Relaxed point defects in In7AlSb8 (F-43m)

Each is one defect in a periodic cell, named by the atoms that it adds and removes. Nearby atoms may have rearranged, and its site needn't be the most stable one. Unless it was free, the lattice is the bulk crystal's, which may come from another functional.

One interstitial H atom (Al4HIn28Sb32, charge +1), loosely relaxed in r2SCAN+rVV10:
65
Lattice="0 12.9466 0 -12.9466 0 0 0 0 12.9466" pbc="T T T"
In -3.209 9.721 0.005
Al -6.452 12.941 0.007
Sb -11.424 4.85 1.503
Sb -8.017 1.565 1.563
Sb -1.593 1.621 1.601
Sb -4.822 4.874 1.614
Sb -1.533 8.053 1.561
Sb -8 8.157 1.552
Sb -11.297 11.329 1.615
Sb -4.877 11.385 1.563
In -9.985 6.777 2.899
In -9.69 0.017 3.229
In -6.366 3.166 3.192
In -3.21 6.51 3.225
In -12.933 9.732 3.237
In -3.185 12.929 3.221
In 0 3.225 3.259
In -6.42 9.739 3.263
H -8.666 5.786 4.075
Sb -1.628 4.852 4.844
Sb -8.07 11.347 4.847
Sb -11.388 1.539 4.906
Sb -4.793 1.578 4.869
Sb -4.886 8.034 4.916
Sb -11.341 8.114 4.91
Sb -1.542 11.38 4.91
Sb -7.812 4.706 5.114
In -9.782 3.188 6.517
In -3.2 3.221 6.492
In -0.019 6.443 6.473
In -9.648 9.726 6.482
In -3.217 9.719 6.461
Al -12.928 12.922 6.488
In -6.446 12.94 6.477
Al -6.365 6.497 6.564
Sb -1.529 1.556 8.043
Sb -8.004 8.044 8.047
Sb -11.341 11.373 8.036
Sb -8.06 1.625 8.088
Sb -11.327 4.873 8.111
Sb -4.838 4.892 8.082
Sb -1.592 8.108 8.086
Sb -4.823 11.335 8.096
In -3.213 0.02 9.715
In -12.926 3.222 9.72
In -6.434 3.232 9.718
In -9.693 6.507 9.706
In -3.183 6.482 9.718
In -12.907 9.717 9.705
In -6.435 9.712 9.709
In -9.676 12.939 9.698
Sb -11.297 1.602 11.328
Sb -8.08 4.858 11.302
Sb -4.82 8.093 11.33
Sb -1.596 11.328 11.318
Sb -4.895 1.556 11.394
Sb -1.549 4.895 11.37
Sb -11.372 8.036 11.387
Sb -7.993 11.396 11.358
In -9.664 3.228 12.925
In -3.222 3.239 12.931
In -6.441 6.446 12.906
Al -0.016 6.471 12.918
In -9.689 9.747 12.89
In -12.923 12.938 12.939

One interstitial H atom (Al4HIn28Sb32, charge -1), loosely relaxed in r2SCAN+rVV10:
65
Lattice="0 12.9466 0 -12.9466 0 0 0 0 12.9466" pbc="T T T"
In -0.012 0.015 0
In -3.263 3.275 0.008
In -3.249 9.734 0.009
Sb -8.046 1.545 1.507
Sb -1.556 8.045 1.528
Sb -1.638 1.638 1.617
Sb -11.402 4.926 1.554
Sb -4.869 4.885 1.649
Sb -8.106 8.098 1.595
Sb -11.337 11.35 1.625
Sb -4.921 11.404 1.569
In -3.27 0.034 3.25
In -9.729 0.06 3.232
In -6.539 3.24 3.21
In -0.029 3.28 3.24
In -9.774 6.53 3.22
In -3.269 6.578 3.25
In -0.032 9.726 3.22
In -6.532 9.764 3.218
Sb -8.169 4.865 4.831
Sb -11.426 1.587 4.909
Sb -4.884 1.66 4.864
Sb -1.663 4.891 4.852
Sb -11.35 8.15 4.88
Sb -4.925 8.162 4.901
Sb -8.159 11.348 4.865
Sb -1.59 11.397 4.895
H -4.996 4.947 4.981
Al -5.924 5.882 5.901
In -9.754 3.238 6.488
In -3.233 3.247 6.514
In -12.941 6.462 6.457
In -3.239 9.76 6.507
Al -12.934 12.915 6.461
In -6.462 12.928 6.451
In -9.647 9.65 6.571
Sb -7.86 7.883 7.831
Sb -1.532 1.542 8.019
Sb -11.364 11.373 8.036
Sb -8.094 1.617 8.073
Sb -11.314 4.901 8.126
Sb -4.854 4.87 8.147
Sb -1.618 8.097 8.088
Sb -4.879 11.342 8.144
In -9.638 6.634 9.623
In -6.597 9.645 9.618
In -9.728 0.021 9.707
In -3.247 0.058 9.713
In -6.509 3.238 9.732
In -0.018 3.258 9.688
In -0.005 9.733 9.706
In -3.243 6.53 9.757
Sb -11.35 1.645 11.33
Sb -8.138 4.903 11.297
Sb -4.903 8.152 11.328
Sb -8.057 11.37 11.338
Sb -1.639 11.353 11.323
Sb -4.932 1.585 11.403
Sb -1.579 4.92 11.378
Sb -11.386 8.054 11.362
In -9.713 3.265 12.941
Al -12.943 6.48 12.915
In -6.468 6.461 12.927
In -9.729 9.733 12.927
Al -6.488 12.917 12.91

One interstitial Na atom (Al8In56NaSb64, charge +1), relaxed in r2SCAN+rVV10:
129
Lattice="-12.9466 0 12.9466 0 12.9466 12.9466 -12.9466 12.9466 0" pbc="T T T"
In -6.476 6.475 0.001
Sb -1.632 1.625 1.621
Sb -4.86 4.855 1.616
Sb -8.094 8.089 1.619
Sb -11.321 11.324 1.615
In -3.248 6.48 3.235
In -12.953 9.715 3.241
In -9.719 12.957 3.242
In -12.939 16.173 3.241
Sb -4.856 1.62 4.848
Sb -1.627 4.852 4.844
Sb -11.325 8.092 4.848
Sb -8.094 11.322 4.842
Sb -8.037 4.909 4.907
Sb -4.911 8.036 4.905
Sb -14.511 11.382 4.91
Sb -11.388 14.505 4.911
In -6.469 0.007 6.475
In -12.946 6.485 6.473
Al -6.481 6.48 6.467
In -16.181 9.716 6.468
In -9.72 9.716 6.476
In -6.508 12.928 6.494
Al -12.958 12.951 6.477
In -16.186 16.178 6.478
In -9.719 16.174 6.462
In -12.98 19.393 6.501
Sb -4.92 4.909 8.024
Sb -8.05 8.037 8.032
Sb -11.389 11.386 8.031
Sb -14.518 14.515 8.043
Sb -8.092 1.631 8.088
Sb -11.321 4.86 8.081
Sb -14.567 8.094 8.093
Sb -1.626 8.099 8.097
Sb -17.804 11.33 8.09
Sb -4.851 11.333 8.085
Sb -8.097 14.573 8.101
Sb -11.322 17.802 8.093
In -9.72 6.492 9.71
In -19.421 9.712 9.709
In -12.94 9.717 9.704
In -6.516 9.742 9.68
In -9.719 12.937 9.709
In -16.182 12.951 9.708
In -3.246 12.963 9.717
In -19.399 16.179 9.709
In -12.953 16.18 9.709
In -16.166 19.381 9.688
In -9.711 19.426 9.718
Sb -11.408 1.544 11.245
Sb -8.088 4.861 11.327
Sb -17.803 8.09 11.327
Sb -4.79 8.172 11.251
Sb -14.564 11.329 11.328
Sb -1.619 11.329 11.32
Sb -11.325 14.569 11.327
Sb -8.091 17.801 11.331
Sb -14.519 4.913 11.39
Sb -11.39 8.043 11.377
Sb -20.981 11.377 11.39
Sb -8.043 11.389 11.391
Sb -17.851 14.507 11.378
Sb -4.913 14.513 11.383
Sb -14.504 17.856 11.388
Sb -11.38 20.983 11.382
In -9.814 3.133 12.83
In -6.376 6.59 12.849
Al -12.953 6.486 12.942
In -16.186 9.714 12.944
In -9.724 9.714 12.93
Al -19.421 12.956 12.942
In -12.95 12.953 12.94
Al -6.482 12.96 12.949
In -16.184 16.18 12.926
In -3.247 16.186 12.936
Al -12.946 19.427 12.949
In -9.711 16.187 12.954
In -16.163 22.684 12.98
In -12.974 25.873 12.975
Sb -11.386 4.907 14.505
Sb -14.526 8.034 14.511
Sb -17.868 11.38 14.503
Sb -4.923 11.388 14.508
Sb -20.991 14.521 14.514
Sb -8.045 14.517 14.516
Sb -11.384 17.859 14.505
Sb -14.511 20.984 14.517
Sb -8.102 8.097 14.572
Sb -11.327 11.339 14.562
Sb -14.562 14.578 14.563
Na -21.056 17.805 14.581
Sb -17.801 17.81 14.559
In -19.41 9.703 16.179
In -12.981 9.736 16.152
In -16.159 12.914 16.151
In -9.713 12.963 16.185
In -12.926 16.186 16.181
In -6.483 16.186 16.182
In -16.182 19.44 16.194
In -9.71 19.409 16.18
In -19.405 22.661 16.194
In -16.187 25.88 16.187
In -9.829 6.573 16.295
In -19.306 16.079 16.282
Sb -8.091 11.338 17.798
Sb -14.554 17.807 17.793
Sb -11.409 8.168 17.877
Sb -14.511 11.384 17.861
Sb -17.722 14.491 17.877
Sb -11.383 14.512 17.856
Sb -20.986 17.852 17.85
Sb -17.852 20.991 17.861
In -16.191 9.705 19.401
Al -12.95 12.959 19.417
In -16.159 16.22 19.449
In -9.71 16.185 19.401
Al -19.422 19.432 19.417
In -22.63 22.682 19.451
Sb -11.391 11.386 20.978
Sb -14.518 14.512 20.988
Sb -17.869 17.86 20.984
Sb -20.989 20.979 20.994
In -12.979 16.22 22.63
In -22.627 25.86 22.63
In -19.411 16.186 22.663
In -16.186 19.417 22.653
In -25.876 22.652 22.661
In -22.655 22.65 25.883

One interstitial Ag atom (AgAl8In56Sb64, charge +1), relaxed in r2SCAN+rVV10:
129
Lattice="-12.9466 0 12.9466 0 12.9466 12.9466 -12.9466 12.9466 0" pbc="T T T"
In -0.003 0.004 0.002
In -6.468 6.473 0.003
Sb -1.618 1.619 1.619
Sb -4.853 4.854 1.615
Sb -8.092 8.09 1.614
Sb -11.326 11.329 1.609
In -6.47 3.236 3.234
In -3.236 6.472 3.236
In -12.953 9.724 3.232
Sb -11.314 8.096 4.828
Sb -8.102 11.311 4.825
Sb -4.85 1.617 4.85
Sb -8.027 4.903 4.906
Sb -1.615 4.853 4.853
Sb -4.904 8.026 4.904
Sb -14.508 11.386 4.907
Sb -11.387 14.51 4.905
In -6.468 0.004 6.469
In -12.879 6.523 6.532
Al -6.47 6.471 6.469
In -0.003 6.472 6.469
In -9.706 9.704 6.482
Al -12.948 12.95 6.471
In -6.546 12.865 6.549
In -16.179 16.182 6.472
Sb -4.906 4.904 8.025
Sb -8.035 8.031 8.035
Sb -11.382 11.38 8.027
Sb -14.512 14.511 8.031
Sb -8.09 1.611 8.091
Sb -11.309 4.825 8.1
Sb -14.583 8.094 8.095
Sb -1.613 8.09 8.092
Sb -17.804 11.329 8.088
Sb -4.824 11.31 8.104
Sb -8.102 14.588 8.102
Sb -11.329 17.806 8.088
In -16.182 6.46 9.723
In -9.704 6.481 9.709
In -19.424 9.713 9.71
In -12.922 9.698 9.7
In -6.48 9.702 9.708
In -9.701 12.923 9.703
In -16.182 12.958 9.695
In -19.396 16.173 9.694
In -12.955 16.182 9.694
In -16.175 19.398 9.695
Sb -11.326 1.611 11.324
Sb -8.096 4.824 11.312
Sb -17.801 8.095 11.329
Sb -4.827 8.094 11.317
Sb -14.582 11.306 11.304
Sb -1.609 11.328 11.325
Sb -11.309 14.58 11.31
Sb -8.087 17.805 11.327
Sb -14.509 4.905 11.39
Sb -11.378 8.028 11.38
Sb -20.986 11.377 11.379
Sb -8.027 11.377 11.382
Sb -17.86 14.494 11.376
Sb -4.904 14.51 11.388
Sb -14.493 17.861 11.378
Sb -11.374 20.987 11.375
Al -12.95 6.475 12.948
In -6.525 6.519 12.888
In -9.697 9.696 12.925
Al -19.43 12.944 12.939
In -12.856 12.85 12.862
Al -6.471 12.95 12.947
In -16.165 16.166 12.894
Al -12.938 19.431 12.937
In -9.723 3.234 12.956
In -16.18 9.701 12.962
In -3.231 9.724 12.955
In -9.692 16.183 12.956
Sb -11.391 4.906 14.508
Sb -14.515 8.03 14.516
Sb -17.868 11.381 14.497
Sb -4.907 11.388 14.508
Sb -20.992 14.504 14.503
Sb -14.503 14.497 14.503
Sb -8.03 14.512 14.513
Sb -17.822 17.829 14.525
Sb -11.378 17.862 14.491
Sb -14.5 20.992 14.501
Sb -8.092 8.094 14.585
Sb -11.3 11.304 14.586
In -9.725 6.461 16.182
In -19.399 9.693 16.177
In -12.962 9.701 16.182
In -16.187 12.905 16.183
In -22.669 12.96 16.18
In -9.692 12.959 16.184
Ag -16.179 16.107 16.196
In -25.887 16.182 16.182
In -19.468 16.188 16.185
In -12.893 16.167 16.165
In -9.695 19.397 16.176
In -16.176 19.469 16.183
In -19.4 22.667 16.184
In -16.18 25.886 16.181
Sb -11.329 8.095 17.802
Sb -8.086 11.327 17.805
Sb -14.515 17.835 17.828
Sb -14.502 11.382 17.865
Sb -17.861 14.514 17.857
Sb -11.375 14.494 17.861
Sb -20.99 17.87 17.868
Sb -17.861 20.987 17.864
In -16.176 9.693 19.4
In -9.71 9.714 19.425
Al -12.943 12.945 19.427
In -22.67 16.184 19.403
In -9.694 16.173 19.398
Al -19.431 19.438 19.429
In -16.182 22.668 19.404
In -16.188 16.19 19.461
Sb -11.381 11.38 20.983
Sb -14.508 14.505 20.988
Sb -17.868 17.872 20.985
Sb -20.994 20.994 20.993
In -16.179 12.961 22.669
In -19.4 16.184 22.669
In -12.958 16.18 22.667
In -22.656 19.427 22.657
In -25.879 22.656 22.654
In -22.654 25.881 22.653
In -16.182 16.182 25.888
In -22.654 22.655 25.881

One interstitial Zn atom (Al8In56Sb64Zn, charge +2), loosely relaxed in r2SCAN+rVV10:
129
Lattice="-12.9466 0 12.9466 0 12.9466 12.9466 -12.9466 12.9466 0" pbc="T T T"
In -6.471 6.472 0
Sb -1.619 1.618 1.617
Sb -4.857 4.854 1.614
Sb -8.091 8.087 1.617
Sb -11.333 11.329 1.607
In -3.235 6.468 3.234
In -12.96 9.733 3.237
In -6.457 9.691 3.233
In -9.733 12.955 3.236
Sb -4.852 1.617 4.847
Sb -11.325 8.095 4.822
Sb -8.099 11.319 4.824
Sb -8.025 4.906 4.907
Sb -1.613 4.855 4.854
Sb -4.9 8.031 4.902
Sb -14.512 11.395 4.907
Sb -11.388 14.518 4.901
In -9.682 3.238 6.463
In -3.239 3.24 6.468
In -12.912 6.516 6.493
Al -6.477 6.486 6.464
In -16.181 9.735 6.462
In -9.717 9.714 6.478
In -3.233 9.685 6.466
In -6.525 12.904 6.498
Al -12.953 12.962 6.467
In -9.731 16.185 6.465
Sb -4.914 4.915 8.016
Sb -8.045 8.044 8.026
Sb -11.39 11.389 8.019
Sb -14.52 14.519 8.03
Sb -8.089 1.605 8.092
Sb -11.339 4.831 8.074
Sb -14.59 8.088 8.082
Sb -1.607 8.086 8.094
Sb -17.811 11.332 8.088
Sb -4.833 11.336 8.075
Sb -8.091 14.587 8.085
Sb -11.335 17.805 8.092
In -12.949 3.241 9.735
In -6.455 3.239 9.679
In -16.178 6.459 9.728
In -9.73 6.496 9.682
In -3.237 6.454 9.683
In -19.422 9.71 9.714
In -12.929 9.707 9.687
In -6.498 9.732 9.683
In -9.708 12.93 9.69
In -3.238 12.947 9.731
In -16.183 12.959 9.69
In -12.963 16.183 9.696
In -6.462 16.181 9.724
In -9.709 19.418 9.712
Sb -11.318 1.611 11.327
Sb -8.116 4.828 11.29
Sb -17.799 8.089 11.327
Sb -4.83 8.118 11.29
Sb -14.591 11.309 11.305
Sb -1.607 11.322 11.329
Sb -11.315 14.585 11.308
Sb -8.089 17.799 11.33
Sb -14.508 4.908 11.392
Sb -11.386 8.041 11.369
Sb -20.978 11.376 11.389
Sb -8.038 11.391 11.374
Sb -17.874 14.498 11.364
Sb -4.903 14.513 11.383
Sb -14.495 17.878 11.375
Sb -11.372 20.982 11.382
In -6.562 6.561 12.824
In -12.95 0.009 12.946
In -16.182 3.237 12.943
Al -12.952 6.488 12.939
In -22.652 9.708 12.943
In -9.72 9.723 12.913
In -12.893 12.886 12.859
Al -19.428 12.952 12.946
Al -6.479 12.96 12.937
In -16.19 16.191 12.853
Al -12.944 19.437 12.945
In -9.729 3.246 12.958
In -16.182 9.693 12.959
In -3.245 9.733 12.954
In -9.697 16.18 12.956
Sb -11.397 4.917 14.499
Sb -14.514 8.032 14.516
Sb -17.873 11.372 14.491
Sb -4.917 11.398 14.497
Sb -21.007 14.501 14.497
Sb -8.036 14.512 14.513
Sb -17.838 17.833 14.545
Sb -11.374 17.871 14.49
Sb -14.504 21.008 14.495
Sb -8.103 8.102 14.567
Sb -11.332 11.329 14.576
Sb -14.557 14.554 14.562
Zn -16.218 16.193 16.075
In -12.942 3.241 16.176
In -9.721 6.456 16.167
In -12.947 9.686 16.18
In -6.46 9.727 16.164
In -16.167 12.832 16.192
In -9.687 12.945 16.177
In -3.239 12.94 16.176
In -19.526 16.193 16.189
In -12.835 16.164 16.182
In -6.473 16.182 16.179
In -9.693 19.4 16.181
In -16.2 19.527 16.177
Sb -11.314 8.087 17.799
Sb -8.085 11.319 17.802
Sb -17.78 14.582 17.787
Sb -14.594 17.773 17.772
Sb -14.475 11.356 17.886
Sb -11.35 14.483 17.879
Sb -21.002 17.882 17.881
Sb -17.876 21.012 17.871
In -12.943 6.474 19.411
Al -12.933 12.944 19.437
In -6.47 12.951 19.408
Al -19.426 19.438 19.43
In -22.651 22.653 19.427
In -16.181 16.177 19.535
Sb -11.374 11.374 20.988
Sb -14.487 14.49 21.017
Sb -17.874 17.876 21
Sb -20.989 20.986 20.997
In -25.877 22.651 22.659
In -22.648 25.876 22.661

One interstitial Zn atom (Al8In56Sb64Zn), relaxed in r2SCAN+rVV10:
129
Lattice="-12.9466 0 12.9466 0 12.9466 12.9466 -12.9466 12.9466 0" pbc="T T T"
Sb -1.608 1.611 1.611
Sb -4.844 4.846 1.607
Sb -8.081 8.08 1.617
Sb -11.318 11.307 1.592
In -12.928 9.712 3.235
In -9.718 12.913 3.229
Sb -4.841 1.611 4.842
Sb -1.605 4.844 4.844
Sb -8.022 4.901 4.906
Sb -4.893 8.031 4.896
Sb -11.316 8.082 4.851
Sb -8.077 11.32 4.853
Sb -14.486 11.386 4.898
Sb -11.374 14.495 4.886
Al -6.465 6.479 6.464
In -16.162 9.742 6.464
In -9.704 9.708 6.479
Al -12.935 12.951 6.462
In -16.174 16.177 6.471
In -9.743 16.165 6.471
Sb -4.906 4.904 8.021
Sb -8.032 8.035 8.034
Sb -11.379 11.382 8.027
Sb -14.504 14.505 8.029
Sb -8.081 1.611 8.083
Sb -11.322 4.851 8.08
Sb -14.568 8.093 8.091
Sb -1.613 8.079 8.084
Sb -17.799 11.329 8.093
Sb -4.852 11.322 8.079
Sb -8.092 14.568 8.094
Sb -11.337 17.793 8.097
In -12.92 3.231 9.714
In -16.161 6.462 9.734
In -9.701 6.476 9.703
In -12.929 9.706 9.7
In -6.475 9.706 9.708
In -16.17 12.948 9.705
In -9.703 12.929 9.704
In -3.226 12.914 9.719
In -19.401 16.177 9.7
In -12.958 16.174 9.714
In -6.468 16.164 9.744
In -16.177 19.396 9.702
Sb -11.305 1.593 11.309
Sb -8.078 4.85 11.322
Sb -17.789 8.095 11.326
Sb -4.847 8.081 11.32
Sb -20.958 11.341 11.343
Sb -14.553 11.322 11.323
Sb -1.591 11.305 11.318
Sb -11.322 14.557 11.323
Sb -8.095 17.792 11.338
Sb -11.338 20.969 11.34
Sb -14.482 4.893 11.381
Sb -11.369 8.036 11.37
Sb -8.028 11.38 11.379
Sb -17.841 14.509 11.372
Sb -4.882 14.495 11.377
Sb -14.509 17.848 11.385
In -9.709 3.231 12.925
Al -12.935 6.476 12.935
In -9.7 9.706 12.932
In -3.232 9.711 12.933
Al -19.404 12.909 12.898
In -12.944 12.947 12.945
Al -6.463 12.951 12.935
In -16.187 16.185 12.946
Al -12.902 19.417 12.9
In -16.171 9.71 12.953
In -9.714 16.176 12.96
In -19.417 19.421 12.951
Sb -21.028 14.421 14.435
Sb -14.429 21.019 14.434
Sb -11.378 4.896 14.482
Sb -14.502 8.029 14.503
Sb -17.848 11.381 14.503
Sb -4.897 11.387 14.486
Sb -8.028 14.505 14.505
Sb -11.385 17.851 14.509
Sb -8.09 8.092 14.569
Sb -11.323 11.323 14.555
Sb -14.563 14.562 14.565
Sb -17.803 17.802 14.587
In -19.529 16.109 16.106
In -16.113 19.52 16.114
In -16.171 6.468 16.174
In -9.73 6.46 16.165
In -19.399 9.703 16.175
In -12.949 9.707 16.173
In -6.461 9.739 16.163
In -16.183 12.938 16.186
In -9.703 12.948 16.172
In -25.871 16.178 16.169
In -12.942 16.185 16.188
In -6.469 16.177 16.175
In -9.701 19.397 16.179
In -16.172 25.874 16.173
Sb -11.323 8.094 17.792
Sb -8.091 11.327 17.798
Sb -14.502 11.378 17.849
Sb -11.37 14.509 17.843
Sb -17.797 14.591 17.8
Sb -21.033 17.819 17.833
Zn -17.774 17.765 17.779
Sb -14.586 17.802 17.803
Sb -17.815 21.04 17.819
Al -19.314 19.327 19.314
In -16.172 9.703 19.405
Al -12.899 12.909 19.402
In -19.418 12.954 19.419
In -9.698 16.177 19.406
In -25.882 19.413 19.408
In -12.95 19.422 19.418
In -22.605 22.606 19.428
In -19.408 25.888 19.408
In -16.106 16.111 19.535
Sb -20.919 20.904 20.922
Sb -11.342 11.342 20.956
Sb -14.432 14.424 21.029
Sb -17.832 17.824 21.037
In -22.615 19.421 22.616
In -25.86 22.64 22.634
In -19.426 22.607 22.608
In -22.635 25.856 22.636
In -16.167 16.177 25.877
In -19.407 19.414 25.883
In -22.634 22.639 25.864
In -25.884 25.889 25.885

One interstitial Zn atom (Al8In56Sb64Zn, charge +1, atomic moments summing to 0.5 μB), relaxed in r2SCAN+rVV10:
129
Lattice="-12.9466 0 12.9466 0 12.9466 12.9466 -12.9466 12.9466 0" pbc="T T T"
In -0.002 0.001 0.004
In -6.473 6.473 0.001
Sb -1.619 1.615 1.622
Sb -4.857 4.852 1.617
Sb -8.093 8.087 1.62
Sb -11.33 11.325 1.615
In -6.476 3.235 3.239
In -3.236 6.47 3.239
In -12.95 9.721 3.243
In -6.463 9.695 3.239
In -9.72 12.944 3.243
Sb -11.318 8.092 4.84
Sb -8.095 11.315 4.847
Sb -4.852 1.615 4.853
Sb -8.028 4.906 4.914
Sb -1.615 4.851 4.857
Sb -4.903 8.031 4.908
Sb -14.506 11.386 4.914
Sb -11.381 14.51 4.908
In -6.471 0.002 6.472
In -9.694 3.236 6.468
In -12.914 6.514 6.503
Al -6.477 6.483 6.475
In -16.177 9.722 6.469
In -9.714 9.709 6.485
In -3.236 9.694 6.471
In -6.516 12.912 6.51
Al -12.95 12.957 6.474
In -16.184 16.183 6.478
In -9.719 16.178 6.472
In -12.947 19.418 6.475
Sb -4.913 4.911 8.027
Sb -8.043 8.039 8.042
Sb -11.389 11.384 8.029
Sb -14.516 14.513 8.04
Sb -8.091 1.611 8.095
Sb -11.329 4.838 8.091
Sb -14.579 8.09 8.099
Sb -1.614 8.087 8.098
Sb -17.805 11.326 8.09
Sb -4.847 11.321 8.092
Sb -8.099 14.569 8.103
Sb -11.33 17.801 8.093
In -12.948 3.236 9.73
In -6.458 3.236 9.695
In -16.18 6.456 9.726
In -9.715 6.48 9.706
In -19.423 9.71 9.714
In -12.931 9.705 9.703
In -6.486 9.713 9.709
In -16.179 12.946 9.701
In -9.709 12.923 9.707
In -3.24 12.941 9.726
In -12.951 16.179 9.702
In -6.465 16.177 9.723
In -16.183 19.401 9.698
In -9.709 19.42 9.712
Sb -11.321 1.608 11.331
Sb -8.099 4.833 11.317
Sb -17.8 8.088 11.328
Sb -4.839 8.098 11.314
Sb -14.572 11.313 11.32
Sb -1.611 11.321 11.331
Sb -11.314 14.569 11.316
Sb -8.09 17.798 11.33
Sb -14.505 4.906 11.393
Sb -11.379 8.036 11.379
Sb -20.978 11.377 11.388
Sb -8.033 11.383 11.386
Sb -17.865 14.493 11.366
Sb -4.904 14.509 11.386
Sb -14.49 17.869 11.373
Sb -11.372 20.984 11.381
Al -12.949 6.483 12.948
In -6.529 6.53 12.891
In -22.653 9.709 12.942
In -9.709 9.71 12.931
Al -19.425 12.949 12.947
In -12.9 12.904 12.893
Al -6.477 12.956 12.948
In -16.182 16.184 12.871
Al -12.942 19.434 12.945
In -9.722 3.237 12.959
In -16.18 9.696 12.957
In -3.241 9.722 12.955
In -9.7 16.178 12.954
Sb -11.392 4.91 14.506
Sb -14.514 8.033 14.519
Sb -17.871 11.367 14.495
Sb -4.914 11.389 14.505
Sb -21.003 14.496 14.505
Sb -8.038 14.512 14.517
Sb -17.825 17.821 14.547
Sb -11.37 17.868 14.492
Sb -14.499 21.004 14.502
Sb -8.104 8.098 14.582
Sb -11.325 11.318 14.572
Sb -14.554 14.55 14.559
Zn -16.187 16.187 16.136
In -12.946 9.693 16.185
In -6.462 9.722 16.179
In -16.177 12.858 16.19
In -9.696 12.942 16.18
In -25.884 16.181 16.184
In -19.495 16.182 16.19
In -12.86 16.175 16.185
In -22.668 19.4 16.184
In -9.696 19.401 16.185
In -16.186 19.498 16.183
In -16.182 25.879 16.184
Sb -11.321 8.085 17.808
Sb -8.087 11.323 17.807
Sb -17.797 14.558 17.808
Sb -14.562 17.799 17.804
Sb -14.486 11.359 17.88
Sb -11.357 14.488 17.871
Sb -20.996 17.868 17.879
Sb -17.866 21.003 17.87
Al -12.941 12.947 19.432
Al -19.424 19.433 19.429
In -22.653 22.654 19.432
In -16.181 16.178 19.506
Sb -11.381 11.378 20.985
Sb -14.498 14.493 21.014
Sb -17.873 17.868 20.999
Sb -20.987 20.986 20.996
In -25.879 22.653 22.659
In -22.651 25.875 22.66
In -16.181 16.181 25.89

One interstitial N atom (Al4In28NSb32, charge -3), loosely relaxed in r2SCAN+rVV10:
65
Lattice="0 12.9466 0 -12.9466 0 0 0 0 12.9466" pbc="T T T"
Al -6.515 0.01 0.008
In -9.641 3.155 0.044
Al -0.042 6.477 0.045
In -0.004 12.916 0
In -3.173 9.635 0.079
Sb -4.85 4.854 1.434
Sb -11.362 4.881 1.506
Sb -4.896 11.384 1.508
Sb -1.619 1.619 1.623
Sb -7.86 1.673 1.649
Sb -8.087 8.094 1.637
Sb -11.341 11.308 1.645
Sb -1.712 7.838 1.714
In -9.655 0.076 3.135
In -12.859 3.207 3.221
In -9.797 6.49 3.214
In -0.082 9.636 3.177
In -6.498 9.822 3.223
In -3.223 12.883 3.222
In -6.156 3.595 3.573
In -3.582 6.178 3.581
Sb -11.37 1.499 4.904
Sb -4.861 1.461 4.863
Sb -8.239 4.919 4.911
N -4.893 4.917 4.899
Sb -1.432 4.858 4.85
Sb -11.329 8.161 4.862
Sb -4.927 8.271 4.929
Sb -8.175 11.356 4.857
Sb -1.512 11.383 4.898
Al -5.948 5.978 5.953
In -3.567 3.593 6.16
Al -0.008 0.01 6.512
In -9.783 3.217 6.483
In -12.862 6.491 6.504
In -3.215 9.812 6.503
In -6.502 12.887 6.503
In -9.639 9.654 6.56
Sb -1.647 1.675 7.861
Sb -7.868 7.893 7.871
Sb -11.371 11.366 8.043
Sb -8.091 1.637 8.099
Sb -1.628 8.089 8.09
Sb -11.312 4.859 8.167
Sb -4.908 4.918 8.242
Sb -4.858 11.348 8.172
In -3.146 0.08 9.647
In -0.046 3.161 9.642
In -9.65 6.602 9.646
In -6.565 9.656 9.643
In -12.943 9.708 9.725
In -9.717 12.945 9.713
In -6.486 3.228 9.794
In -3.214 6.493 9.801
Sb -11.342 1.615 11.339
Sb -8.171 4.869 11.319
Sb -4.866 8.163 11.331
Sb -1.651 11.314 11.335
Sb -4.906 1.503 11.372
Sb -1.508 4.883 11.367
Sb -11.404 8.016 11.403
Sb -8.047 11.367 11.372
In -3.218 3.204 12.862
In -6.505 6.495 12.872
In -9.723 9.702 12.944

One interstitial N atom (Al4In28NSb32, charge -1), loosely relaxed in r2SCAN+rVV10:
65
Lattice="0 12.9466 0 -12.9466 0 0 0 0 12.9466" pbc="T T T"
In -3.212 9.696 0.001
In -0.005 12.945 0.014
Al -12.837 6.43 0.108
Sb -8.132 1.43 1.386
Sb -4.846 11.436 1.524
Sb -1.635 1.618 1.618
Sb -4.86 4.813 1.609
Sb -1.561 7.996 1.564
Sb -8.045 8.077 1.609
Sb -11.339 11.277 1.601
Sb -11.175 4.995 1.782
In -6.547 3.044 2.995
In -12.921 3.257 3.188
In -3.247 6.449 3.241
In -0.011 9.667 3.23
In -6.412 9.755 3.156
In -9.716 12.9 3.223
In -3.178 12.898 3.288
In -9.441 6.624 3.559
Sb -11.499 1.449 4.847
Sb -4.87 1.573 4.79
Sb -8.079 11.302 4.839
Sb -1.619 4.831 4.854
Sb -11.346 8.146 4.935
Sb -4.858 8.12 4.853
Sb -1.545 11.314 4.935
N -7.995 6.086 5.011
Sb -7.517 4.106 5.348
Al -6.79 6.806 6.157
In -9.814 2.992 6.445
In -3.394 3.318 6.44
Al -0.09 0 6.502
In -0.011 6.46 6.485
In -3.21 9.68 6.514
In -9.785 9.837 6.539
In -6.476 12.935 6.474
Sb -5.106 5.09 7.859
Sb -1.651 1.647 7.989
Sb -11.269 4.82 8.023
Sb -1.654 8.011 8.15
Sb -8.095 8.169 8.057
Sb -4.834 11.331 8.098
Sb -11.458 11.453 8.119
Sb -8.172 1.471 8.163
In -6.48 3.253 9.552
In -3.218 0.032 9.703
In -0.001 3.253 9.65
In -3.291 6.306 9.712
In -9.678 6.466 9.67
In -6.44 9.695 9.716
In -0.011 9.657 9.714
In -9.73 12.875 9.859
Sb -4.935 1.606 11.307
Sb -11.368 1.655 11.348
Sb -8.061 4.836 11.286
Sb -4.806 8.065 11.32
Sb -1.608 11.326 11.32
Sb -1.478 4.9 11.427
Sb -11.38 7.98 11.377
Sb -8.008 11.286 11.413
In -3.231 3.23 12.895
In -9.741 3.31 12.945
In -6.445 6.458 12.92
In -9.715 9.639 12.944
Al -6.441 12.914 12.858
